Relaxed structures from a DFT study of interstitial H in amorphous InGaZnO4 (cooled at 270 K/ps)

They can include metastable forms and reference structures, such as a clean host or a free molecule. Learned potentials proposed many of the starting structures, and made any amorphous part.

A periodic cell (Ga24HIn24O96Zn24, charge -1), relaxed in HSE06:
169
Lattice="12.9055 0 0 0 12.9055 0 0 0 12.9055" pbc="T T T"
In 10.119 7.619 0.046
Zn 11.682 1.93 0.125
O 5.966 9.615 0.178
Zn 10.914 11.097 0.183
O 0.478 0.999 0.407
Ga 3.932 2.78 0.373
O 10.53 5.639 0.682
O 2.959 9.936 0.728
Zn 1.359 11.232 0.694
In 3.651 6.276 0.758
In 0.374 6.929 0.809
O 7.873 3.893 0.939
O 5.554 12.449 0.905
O 0.944 4.903 0.973
O 12.519 10.634 1.027
O 8.425 8.46 1.188
O 9.118 11.197 1.193
In 9.5 0.427 1.628
O 5.362 2.682 1.622
O 10.485 2.492 1.716
Zn 9.627 4.276 1.656
O 11.605 7.874 1.797
O 2.857 2.307 1.963
In 6.467 8.614 1.996
Ga 1.283 1.208 2.066
O 4.545 7.78 2.051
O 1.819 7.583 2.231
O 1.878 12.404 2.225
Ga 6.754 3.664 2.301
Ga 3.065 8.969 2.292
O 3.634 5.182 2.537
Zn 12.219 9.599 2.572
Zn 6.436 12.013 2.611
Zn 9.037 9.881 2.7
In 1.798 4.156 2.753
O 0.361 2.577 2.905
O 7.977 0.292 2.989
Zn 10.67 6.801 3.124
O 10.999 0.296 3.161
O 7.092 10.23 3.208
In 4.574 1.849 3.331
O 9.453 5.334 3.272
O 6.489 5.141 3.372
O 3.687 10.051 3.589
In 11.339 2.305 3.711
In 4.67 6.469 3.814
O 10.682 10.235 3.827
O 4.884 12.765 3.804
O 6.804 2.575 3.901
O 6.53 7.585 3.937
O 0.734 9.357 3.876
In 2.871 11.921 3.937
Ga 8.033 6.229 4.046
O 9.143 7.869 4.12
In 1.184 7.307 4.216
Ga 8.068 1.308 4.514
O 1.533 5.252 4.505
Ga 11.019 11.951 4.453
O 12.035 6.981 4.616
O 2.157 0.821 4.721
O 9.547 2.339 4.95
O 4.286 2.971 5.006
O 3.174 7.744 4.957
O 12.81 11.967 5.026
In 6.966 9.193 5.224
In 6.152 4.013 5.375
Ga 0.578 10.298 5.425
In 10.375 8.812 5.545
O 12.55 2.091 5.616
Ga 3.655 9.467 5.556
Zn 5.582 12.215 5.584
O 7.942 5.356 5.737
O 4.795 5.577 5.696
O 5.308 10.32 5.774
O 2.324 10.771 5.79
O 7.301 0.285 5.889
Ga 0.672 0.511 5.894
Zn 2.83 5.061 5.946
O 10.155 12.611 5.914
O 8.673 10.003 6.002
Zn 3.034 2.005 6.064
O 11.238 4.285 6.052
Ga 11.659 6.05 6.154
O 12.238 9.373 6.372
Zn 10.87 1.361 6.658
In 9.171 3.866 6.667
Ga 0.069 3.622 6.799
O 2.046 3.494 6.936
O 10.361 7.123 6.883
O 4.853 0.466 7.03
O 7.046 2.955 6.978
O 6.73 7.915 6.988
In 8.727 11.729 7.101
O 0.24 5.549 7.209
Zn 8.354 6.789 7.215
O 2.025 0.642 7.302
In 5.058 6.769 7.506
O 3.707 8.794 7.519
O 12.461 0.438 7.584
Ga 6.568 1.2 7.58
O 3.127 6.002 7.729
O 9.978 2.473 7.911
H 6.074 5.328 8.128
Zn 2.29 7.665 8.088
Zn 12.369 9.166 8.237
Ga 3.553 12.899 8.209
O 8.723 5.253 8.447
O 7.524 12.748 8.461
O 0.016 2.902 8.583
O 9.983 11.031 8.605
Ga 0.929 1.303 8.685
Zn 2.745 4.327 8.711
O 8.748 8.264 8.731
Zn 6.282 3.835 8.836
O 6.202 10.35 8.849
O 0.152 10.835 8.912
O 0.719 7.641 9.027
Ga 7.042 8.646 9.027
Ga 4.449 9.691 9.032
O 3.356 11.249 8.966
Ga 0.217 5.829 9.067
In 11.561 12.219 9.067
O 6.006 1.932 9.219
Zn 10.227 6.926 9.176
O 5.361 7.86 9.411
O 3.11 1.238 9.492
O 11.455 5.287 9.567
O 11.251 8.513 9.605
In 11.046 2.845 9.661
O 4.317 3.962 9.773
Ga 6.895 11.751 9.879
Zn 9.701 9.635 9.953
O 10.701 0.837 10.119
O 1.488 4.963 10.055
Ga 4.481 2.161 10.241
In 1.663 11.234 10.214
O 0.706 0.338 10.265
Ga 8.515 5.109 10.267
O 6.9 4.385 10.769
Zn 12.692 8.444 10.839
O 9.533 3.663 10.975
O 7.281 8.842 10.953
O 4.133 9.526 10.995
O 8.332 11.495 10.995
O 9.421 6.473 11.102
O 5.614 12.27 11.102
Zn 5.08 5.088 11.232
Zn 9.333 0.264 11.323
O 1.045 9.712 11.413
Ga 5.609 8.353 11.49
O 12.275 3.332 11.697
In 11.099 5.105 11.697
Ga 1.576 0.832 11.848
O 5.068 1.974 11.989
O 2.475 2.386 11.979
In 1.442 4.205 11.956
O 12.128 7.023 12.002
Zn 2.566 8.745 11.993
O 10.111 9.536 11.996
Zn 7.873 3.117 12.085
O 2.488 12.113 12.055
O 5.164 6.76 12.212
Ga 6.205 0.575 12.426
O 7.912 1.193 12.397
O 2.126 6.998 12.477
In 8.083 10.062 12.549
O 3.698 4.482 12.6
In 4.441 11.12 12.577
O 10.636 0.196 12.826

A periodic cell (Ga24HIn24O96Zn24, charge +1), relaxed in r2SCAN:
169
Lattice="12.9055 0 0 0 12.9055 0 0 0 12.9055" pbc="T T T"
Zn 11.69 1.927 0.094
Ga 3.947 2.831 0.247
In 10.201 7.689 0.278
O 5.977 9.668 0.291
Zn 10.952 11.166 0.307
O 0.461 0.972 0.39
In 3.653 6.222 0.746
O 2.968 9.905 0.673
Zn 1.371 11.221 0.657
In 0.346 6.886 0.837
O 7.941 4.035 0.872
O 10.755 5.622 0.863
O 5.552 12.535 0.903
O 0.974 4.885 0.98
O 12.562 10.591 1.052
O 8.42 8.476 1.31
O 9.111 11.226 1.262
O 5.41 2.731 1.47
In 9.492 0.462 1.648
O 10.491 2.474 1.698
Zn 9.69 4.255 1.699
O 2.891 2.295 1.865
O 11.638 7.893 1.924
Ga 1.317 1.196 2.035
O 4.531 7.753 2.093
In 6.446 8.606 2.136
Ga 6.773 3.715 2.204
Ga 3.055 8.942 2.245
O 1.933 12.388 2.154
O 1.792 7.581 2.256
O 3.641 5.145 2.543
Zn 12.269 9.627 2.636
Zn 6.428 11.98 2.592
In 1.823 4.119 2.767
Zn 9.019 9.928 2.779
O 0.383 2.562 2.871
O 7.951 0.253 2.969
O 11.046 0.263 3.133
In 4.629 1.808 3.17
Zn 10.653 6.749 3.163
O 6.456 5.152 3.328
O 9.43 5.302 3.303
O 7.093 10.236 3.314
O 3.687 10.05 3.536
In 11.363 2.283 3.696
O 6.784 2.55 3.787
O 10.684 10.206 3.849
O 4.885 12.727 3.775
In 4.633 6.423 3.864
In 2.848 11.936 3.921
O 0.75 9.357 3.96
Ga 7.991 6.196 4.056
O 6.47 7.557 4.069
O 9.082 7.832 4.179
In 1.139 7.314 4.252
Ga 11.059 11.93 4.44
Ga 8.008 1.265 4.486
O 1.485 5.269 4.513
O 2.094 0.843 4.626
O 11.938 7.035 4.702
O 4.214 2.978 4.824
O 9.515 2.268 4.885
O 3.193 7.716 5.037
O 12.845 11.933 5.039
In 6.076 3.928 5.301
In 7.036 9.108 5.365
Ga 3.676 9.473 5.402
In 10.424 8.747 5.526
Ga 0.611 10.287 5.528
Zn 5.597 12.108 5.519
O 12.531 2.092 5.58
O 7.877 5.244 5.691
O 7.33 0.152 5.848
O 4.793 5.533 5.824
O 5.317 10.215 5.836
O 2.381 10.754 5.824
Ga 0.67 0.517 5.872
Zn 2.969 2.073 5.92
O 10.209 12.568 5.912
O 11.168 4.244 6.025
Zn 2.743 5.136 5.982
Ga 11.564 6.004 6.178
O 8.741 9.868 6.189
O 12.248 9.333 6.431
In 9.094 3.658 6.546
Zn 10.909 1.304 6.658
O 6.995 2.763 6.805
Ga 0.024 3.616 6.774
O 4.864 0.392 6.938
O 2.002 3.508 6.9
O 10.234 7.05 6.961
In 8.78 11.707 7.098
O 2.045 0.697 7.216
O 0.147 5.54 7.222
O 6.8 7.817 7.19
Zn 8.228 6.425 7.257
Ga 6.543 1.064 7.524
In 4.91 6.874 7.515
O 12.522 0.502 7.579
O 2.983 6.074 7.73
O 3.728 8.744 7.812
O 9.956 2.368 7.889
Ga 3.554 0.095 8.139
Zn 2.206 7.73 8.31
Zn 12.27 9.283 8.301
O 8.217 4.694 8.353
O 7.437 12.564 8.433
O 12.876 2.967 8.583
O 10.072 11.084 8.635
Ga 1.025 1.427 8.667
Zn 2.76 4.34 8.672
O 0.207 10.894 8.847
Zn 6.661 3.627 8.859
Zn 10.428 7.1 8.951
O 6.273 10.039 8.963
O 3.423 11.401 9.025
Ga 0.16 5.797 9.073
O 0.544 7.654 9.082
Ga 4.441 9.856 9.095
In 11.647 12.334 9.094
O 6.048 1.827 9.187
O 8.509 7.073 9.239
Ga 7.017 8.21 9.233
O 3.084 1.437 9.344
O 4.48 4.074 9.525
O 5.543 7.073 9.531
In 10.977 2.873 9.648
O 11.332 5.471 9.629
O 11.078 8.706 9.684
Ga 6.93 11.563 9.885
O 1.48 4.969 10.008
Ga 4.513 2.297 10.122
Ga 8.413 5.35 10.147
O 0.729 0.386 10.221
O 10.688 0.876 10.175
In 1.671 11.274 10.206
Zn 9.833 10.059 10.261
O 6.9 4.462 10.789
O 9.511 3.861 10.881
Zn 5.146 5.414 10.914
Zn 12.634 8.465 10.86
O 7.299 8.787 11.044
O 4.199 9.443 10.973
O 8.424 11.408 10.992
O 5.701 12.15 11.128
Zn 9.315 0.292 11.343
O 1.054 9.705 11.365
O 12.245 3.346 11.669
Ga 5.648 8.409 11.736
Ga 1.564 0.859 11.838
In 11.061 5.097 11.792
O 8.988 6.334 11.81
O 5.031 1.952 11.862
O 2.457 2.411 11.902
In 1.468 4.255 11.939
Zn 2.561 8.706 11.947
Zn 7.867 3.208 12.013
O 12.025 7.08 12.029
O 2.498 12.131 12.037
O 10.161 9.581 12.174
O 7.904 1.267 12.323
O 5.217 6.785 12.341
Ga 6.202 0.61 12.361
O 3.691 4.523 12.44
H 8.488 5.859 12.498
O 2.091 6.977 12.47
In 4.429 11.171 12.62
In 8.097 10.064 12.671
O 10.627 0.195 12.835

A periodic cell (Ga24HIn24O96Zn24, charge +1), relaxed in HSE06:
169
Lattice="12.9055 0 0 0 12.9055 0 0 0 12.9055" pbc="T T T"
Zn 11.686 1.93 0.108
Ga 3.944 2.835 0.257
In 10.213 7.674 0.275
O 6.002 9.668 0.289
Zn 10.959 11.156 0.311
O 0.461 0.977 0.397
In 3.693 6.221 0.726
O 2.984 9.929 0.672
Zn 1.381 11.248 0.69
O 10.703 5.616 0.823
In 0.381 6.906 0.826
O 7.93 3.999 0.881
O 5.565 12.52 0.874
O 0.958 4.9 0.969
O 12.573 10.588 1.058
O 8.427 8.466 1.302
O 9.12 11.217 1.265
O 5.386 2.732 1.496
In 9.524 0.44 1.683
O 10.496 2.464 1.729
Zn 9.678 4.248 1.695
O 2.883 2.319 1.889
O 11.65 7.865 1.91
Ga 1.312 1.228 2.032
O 4.553 7.764 2.082
In 6.466 8.607 2.129
Ga 6.764 3.706 2.211
Ga 3.075 8.941 2.224
O 1.918 12.424 2.18
O 1.787 7.615 2.258
O 3.633 5.181 2.532
Zn 12.268 9.604 2.632
Zn 6.43 11.997 2.582
In 1.817 4.148 2.745
Zn 9.018 9.926 2.782
O 0.385 2.583 2.885
O 7.957 0.27 2.964
O 11.049 0.258 3.168
In 4.614 1.83 3.195
Zn 10.668 6.744 3.18
O 6.459 5.147 3.331
O 9.437 5.3 3.297
O 7.089 10.234 3.301
O 3.658 10.076 3.51
In 11.372 2.274 3.704
O 6.782 2.556 3.798
O 4.872 12.749 3.771
In 4.65 6.427 3.851
O 10.685 10.206 3.856
In 2.841 11.956 3.923
O 6.49 7.556 4.049
O 0.731 9.34 3.976
Ga 8.005 6.186 4.053
In 1.155 7.314 4.241
O 9.101 7.818 4.182
Ga 8.003 1.272 4.489
O 1.512 5.284 4.491
Ga 11.059 11.919 4.466
O 2.096 0.834 4.672
O 11.964 7.018 4.708
O 9.519 2.258 4.897
O 4.228 2.974 4.856
O 3.212 7.727 5.011
O 12.837 11.935 5.066
In 6.083 3.934 5.306
Ga 3.67 9.487 5.348
In 7.02 9.104 5.355
In 10.415 8.748 5.529
Ga 0.599 10.284 5.524
Zn 5.58 12.121 5.523
O 12.524 2.09 5.59
O 7.887 5.233 5.684
O 7.317 0.16 5.844
O 4.803 5.545 5.805
O 5.309 10.213 5.798
O 2.372 10.745 5.801
Ga 0.664 0.517 5.895
Zn 2.964 2.072 5.945
O 10.194 12.552 5.928
O 11.163 4.244 6.045
Zn 2.751 5.113 5.974
Ga 11.57 6.001 6.181
O 8.722 9.869 6.16
O 12.223 9.355 6.432
Zn 10.891 1.306 6.643
In 9.099 3.655 6.551
O 6.989 2.765 6.808
Ga 0.011 3.608 6.795
O 1.988 3.504 6.909
O 4.852 0.383 6.962
O 10.244 7.055 6.951
In 8.757 11.69 7.09
O 0.138 5.525 7.235
Zn 8.228 6.429 7.243
O 6.789 7.815 7.167
O 2.027 0.69 7.255
Ga 6.534 1.061 7.525
In 4.904 6.892 7.488
O 12.502 0.507 7.588
O 2.997 6.064 7.714
O 9.955 2.366 7.893
O 3.728 8.733 7.851
Ga 3.544 0.094 8.168
O 8.242 4.696 8.337
Zn 2.215 7.7 8.321
Zn 12.296 9.283 8.302
O 7.416 12.541 8.418
O 12.857 2.957 8.598
O 10.027 11.089 8.64
Ga 0.998 1.417 8.681
Zn 2.759 4.351 8.687
Zn 6.689 3.619 8.85
Zn 10.421 7.12 8.942
O 0.173 10.912 8.874
O 6.264 10.026 8.97
O 3.4 11.392 9.039
Ga 0.15 5.794 9.079
O 0.54 7.645 9.067
Ga 4.434 9.858 9.113
In 11.604 12.324 9.062
O 6.063 1.829 9.187
O 8.501 7.077 9.214
Ga 7.004 8.198 9.227
O 3.099 1.44 9.364
O 4.48 4.069 9.529
O 5.548 7.049 9.494
O 11.327 5.502 9.639
In 10.962 2.842 9.654
O 11.084 8.717 9.677
Ga 6.932 11.549 9.883
O 1.466 4.97 10.022
Ga 4.532 2.3 10.12
Ga 8.438 5.349 10.124
O 0.738 0.392 10.234
O 10.694 0.855 10.183
In 1.648 11.286 10.211
Zn 9.819 10.041 10.26
O 6.924 4.468 10.762
O 9.529 3.864 10.867
Zn 5.178 5.435 10.869
Zn 12.632 8.45 10.854
O 7.304 8.782 11.032
O 4.222 9.439 10.987
O 8.414 11.393 11.002
O 5.692 12.145 11.111
O 1.069 9.688 11.323
Zn 9.31 0.281 11.357
O 12.243 3.353 11.681
Ga 5.668 8.416 11.749
Ga 1.567 0.856 11.847
In 11.072 5.099 11.778
O 9.002 6.347 11.768
O 5.019 1.953 11.869
O 2.443 2.408 11.943
In 1.465 4.242 11.945
Zn 7.869 3.216 12.004
O 12.047 7.073 12.043
Zn 2.571 8.732 11.954
O 2.49 12.127 12.041
O 10.163 9.566 12.181
Ga 6.195 0.606 12.335
O 7.881 1.274 12.262
O 5.237 6.783 12.322
O 3.672 4.519 12.454
H 8.507 5.877 12.456
O 2.129 7.005 12.5
In 4.439 11.171 12.606
In 8.115 10.05 12.676
O 10.614 0.195 12.855

A periodic cell (Ga24HIn24O96Zn24, charge +1), relaxed in r2SCAN:
169
Lattice="12.9055 0 0 0 12.9055 0 0 0 12.9055" pbc="T T T"
Zn 11.764 2.1 0.105
O 5.967 9.6 0.184
Ga 3.909 2.723 0.299
O 0.414 0.905 0.363
O 9.986 5.472 0.458
In 10.062 7.484 0.597
Zn 1.285 11.037 0.624
O 2.925 9.816 0.688
In 3.647 6.21 0.759
In 0.4 6.837 0.883
O 5.469 12.475 0.902
O 0.907 4.804 1.026
O 9.125 11.288 1.001
Zn 11.107 11.881 0.972
O 12.398 10.548 1.088
O 8.135 3.112 1.212
In 9.127 1.021 1.386
O 8.416 8.549 1.388
O 5.354 2.654 1.544
O 10.702 2.602 1.74
Zn 9.688 4.221 1.823
O 2.867 2.189 1.872
Ga 1.302 1.083 1.997
O 11.624 7.67 2.042
In 6.419 8.642 2.046
O 4.538 7.713 2.053
O 1.841 12.257 2.142
Ga 6.769 3.49 2.337
O 1.828 7.5 2.281
Ga 3.056 8.896 2.276
O 3.65 5.091 2.534
Zn 8.98 10.218 2.633
Zn 6.366 12.002 2.581
Zn 12.163 9.51 2.658
In 1.828 4.047 2.783
O 11.039 0.144 2.857
O 7.992 0.2 2.895
O 0.454 2.441 2.905
O 7.067 10.267 3.242
In 4.522 1.763 3.256
O 6.517 5.02 3.339
O 9.412 5.422 3.252
Zn 10.661 6.814 3.526
O 3.702 9.972 3.569
In 11.439 2.123 3.66
In 4.66 6.39 3.818
O 10.597 10.194 3.819
O 4.854 12.688 3.791
O 6.696 2.389 3.906
O 6.507 7.517 3.936
O 0.705 9.285 3.926
In 2.829 11.834 3.888
Ga 7.963 6.192 4.095
In 1.19 7.244 4.292
Ga 11.013 11.945 4.305
Ga 8.074 1.173 4.443
O 1.532 5.178 4.531
O 9.073 7.746 4.504
O 9.477 2.383 4.596
O 2.158 0.753 4.66
O 4.169 2.987 4.892
O 12.05 7.028 4.852
O 3.219 7.666 5.007
O 12.771 11.913 4.991
In 7.027 9.136 5.231
In 6.096 3.88 5.332
Ga 3.648 9.437 5.526
Ga 0.535 10.25 5.471
O 12.559 2.027 5.58
Zn 5.562 12.126 5.559
O 10.09 12.825 5.629
O 7.934 5.224 5.741
O 7.294 0.212 5.841
O 4.854 5.509 5.754
In 10.325 8.837 5.78
O 5.315 10.237 5.786
O 2.302 10.727 5.771
Ga 0.7 0.437 5.86
Zn 2.864 4.971 5.934
Zn 3.053 1.931 6.016
O 11.291 4.258 5.962
O 8.659 10.075 6.018
In 9.241 3.67 6.272
Ga 11.661 6.008 6.318
O 12.218 9.355 6.488
Zn 10.986 1.27 6.745
Ga 0.114 3.579 6.749
O 7.048 2.864 6.905
O 2.078 3.421 6.939
O 4.876 0.442 6.993
O 6.744 7.815 6.956
In 8.776 11.878 6.955
O 10.304 6.975 7.101
O 2.07 0.597 7.248
O 0.291 5.483 7.232
Zn 8.287 6.601 7.226
In 4.944 6.925 7.39
O 12.542 0.397 7.548
O 3.647 8.787 7.528
Ga 6.572 1.142 7.562
O 3.124 5.987 7.701
O 9.95 2.485 7.784
Zn 2.232 7.631 8.105
O 10.217 11.177 8.25
Ga 3.576 12.889 8.185
Zn 12.506 9.122 8.358
O 7.559 12.717 8.441
O 12.895 2.87 8.539
O 7.672 5.301 8.633
O 8.754 8.406 8.618
Ga 1.041 1.347 8.659
Zn 2.808 4.297 8.681
Zn 6.528 3.759 8.759
O 6.204 10.279 8.822
O 0.315 10.812 8.876
Ga 7.032 8.563 9.035
Ga 4.445 9.671 9.031
O 3.426 11.272 9.001
Ga 0.244 5.782 9.089
O 0.684 7.602 9.067
In 11.743 12.222 9.117
O 6.118 1.914 9.227
Zn 10.273 7.11 9.164
O 3.138 1.351 9.38
O 5.346 7.779 9.36
O 11.425 5.331 9.488
Zn 9.604 9.921 9.546
In 10.999 2.865 9.602
O 4.522 4.041 9.594
O 11.19 8.772 9.694
Ga 6.959 11.659 9.82
O 10.703 0.827 10.043
O 1.547 4.905 10.016
Ga 4.551 2.228 10.142
O 0.753 0.317 10.211
In 1.737 11.162 10.264
Ga 8.283 5.204 10.374
O 9.441 3.701 10.837
O 8.558 11.282 10.76
O 9.377 6.556 10.85
O 7.237 8.782 10.956
O 4.051 9.464 10.974
O 5.751 12.109 11.125
O 6.874 4.379 11.216
Zn 5.061 5.082 11.217
Zn 12.277 8.705 11.247
Zn 9.412 0.144 11.27
H 9.651 8.283 11.345
Ga 5.566 8.344 11.527
In 10.978 5.194 11.591
O 0.929 9.749 11.581
O 12.237 3.446 11.652
Ga 1.562 0.792 11.835
O 5.015 1.898 11.901
O 2.416 2.368 11.942
Zn 2.461 8.628 11.928
In 1.425 4.228 11.954
O 9.955 8.962 11.996
Zn 7.946 3.048 12.111
O 2.509 12.081 12.054
O 5.108 6.749 12.209
O 11.995 7.032 12.201
O 7.908 1.07 12.313
Ga 6.159 0.528 12.381
O 3.672 4.44 12.541
O 2.074 6.88 12.462
In 8.138 10.021 12.516
In 4.412 11.065 12.6
O 10.548 0.516 12.845

A periodic cell (Ga24HIn24O96Zn24, charge +1), relaxed in HSE06:
169
Lattice="12.9055 0 0 0 12.9055 0 0 0 12.9055" pbc="T T T"
Zn 11.77 2.098 0.114
O 5.985 9.601 0.184
Ga 3.924 2.739 0.307
O 0.433 0.922 0.362
O 9.996 5.482 0.435
In 10.076 7.48 0.6
In 3.67 6.215 0.75
O 2.941 9.848 0.693
Zn 1.306 11.083 0.655
In 0.423 6.843 0.873
O 5.475 12.462 0.886
O 0.934 4.821 1.016
O 9.136 11.239 0.993
Zn 11.086 11.873 0.995
O 12.425 10.581 1.106
O 8.137 3.126 1.215
In 9.131 1.068 1.397
O 8.418 8.518 1.387
O 5.357 2.663 1.563
O 10.706 2.612 1.759
Zn 9.695 4.241 1.805
O 2.881 2.22 1.89
Ga 1.316 1.12 1.989
O 11.634 7.666 2.022
In 6.433 8.636 2.037
O 4.548 7.729 2.052
O 1.858 12.304 2.163
Ga 6.775 3.498 2.343
O 1.819 7.534 2.279
Ga 3.068 8.906 2.266
O 3.657 5.124 2.526
Zn 8.977 10.19 2.632
Zn 6.371 12.01 2.575
Zn 12.169 9.508 2.65
In 1.839 4.072 2.769
O 7.993 0.229 2.879
O 11.035 0.156 2.883
O 0.466 2.463 2.91
O 9.425 5.43 3.242
O 7.058 10.261 3.229
In 4.531 1.779 3.267
O 6.528 5.026 3.34
Zn 10.686 6.815 3.53
O 3.663 9.991 3.57
In 11.455 2.118 3.658
In 4.674 6.402 3.811
O 10.596 10.201 3.814
O 4.847 12.707 3.788
O 6.712 2.407 3.911
O 6.526 7.519 3.92
O 0.687 9.273 3.941
In 2.826 11.853 3.898
Ga 7.982 6.193 4.091
In 1.209 7.248 4.278
Ga 11.005 11.943 4.315
Ga 8.072 1.177 4.444
O 1.566 5.194 4.507
O 9.101 7.737 4.497
O 9.498 2.357 4.625
O 2.156 0.742 4.705
O 12.088 6.993 4.844
O 4.189 2.971 4.909
O 3.232 7.677 5
O 12.756 11.918 5.009
In 6.997 9.139 5.221
In 6.098 3.89 5.328
Ga 3.628 9.45 5.515
Ga 0.512 10.25 5.463
O 12.555 2.024 5.583
Zn 5.543 12.14 5.564
O 10.074 12.793 5.646
O 7.95 5.212 5.731
O 4.855 5.515 5.734
O 7.285 0.213 5.833
In 10.301 8.839 5.783
O 5.298 10.241 5.764
O 2.278 10.726 5.765
Ga 0.692 0.435 5.878
Zn 2.864 4.96 5.933
Zn 3.046 1.933 6.035
O 11.291 4.258 5.983
O 8.634 10.062 6.002
In 9.249 3.673 6.266
Ga 11.671 6.008 6.317
O 12.184 9.367 6.478
Zn 10.963 1.272 6.714
Ga 0.105 3.575 6.764
O 7.019 2.86 6.896
O 2.068 3.421 6.946
O 6.726 7.804 6.91
In 8.747 11.855 6.945
O 4.861 0.43 7.019
O 10.31 6.977 7.087
O 0.289 5.473 7.239
Zn 8.272 6.606 7.222
O 2.049 0.599 7.29
In 4.924 6.956 7.351
O 3.627 8.795 7.532
O 12.514 0.401 7.553
Ga 6.561 1.138 7.562
O 3.137 5.984 7.693
O 9.94 2.488 7.774
Zn 2.232 7.61 8.11
Ga 3.562 12.888 8.217
Zn 12.493 9.133 8.347
O 10.162 11.172 8.265
O 7.534 12.691 8.422
O 12.871 2.863 8.547
O 7.705 5.277 8.621
O 8.72 8.379 8.606
Ga 0.99 1.33 8.663
Zn 6.531 3.757 8.738
Zn 2.822 4.309 8.697
O 6.191 10.271 8.836
O 0.262 10.83 8.903
Ga 7.011 8.556 9.047
Ga 4.434 9.665 9.036
O 3.396 11.259 9.015
Ga 0.243 5.772 9.091
Zn 10.273 7.098 9.147
O 0.669 7.596 9.052
In 11.689 12.219 9.092
O 6.149 1.91 9.234
O 5.335 7.772 9.323
O 3.171 1.338 9.417
O 11.432 5.321 9.49
In 10.972 2.851 9.587
O 4.541 4.03 9.591
Zn 9.588 9.886 9.552
O 11.181 8.756 9.68
Ga 6.956 11.652 9.822
O 1.545 4.906 10.028
O 10.701 0.82 10.057
Ga 4.586 2.221 10.144
O 0.757 0.327 10.221
In 1.703 11.177 10.262
Ga 8.3 5.188 10.359
O 9.456 3.693 10.832
O 9.386 6.539 10.829
O 8.544 11.274 10.772
O 7.23 8.771 10.952
O 4.081 9.459 10.983
O 5.75 12.12 11.12
O 6.894 4.39 11.216
Zn 5.08 5.078 11.22
Zn 12.327 8.639 11.184
Zn 9.408 0.137 11.295
H 9.608 8.201 11.346
O 0.943 9.727 11.535
In 10.988 5.193 11.581
Ga 5.574 8.353 11.555
O 12.245 3.46 11.674
Ga 1.581 0.798 11.832
O 5.03 1.909 11.913
Zn 2.479 8.659 11.943
O 2.424 2.372 11.975
In 1.422 4.21 11.956
O 9.913 8.898 11.975
O 2.502 12.078 12.049
Zn 7.944 3.051 12.108
O 5.126 6.751 12.213
O 12.024 7.011 12.195
O 7.905 1.076 12.327
Ga 6.162 0.528 12.38
O 3.684 4.447 12.541
O 2.105 6.913 12.487
In 8.15 9.995 12.513
In 4.421 11.071 12.585
O 10.534 0.522 12.873
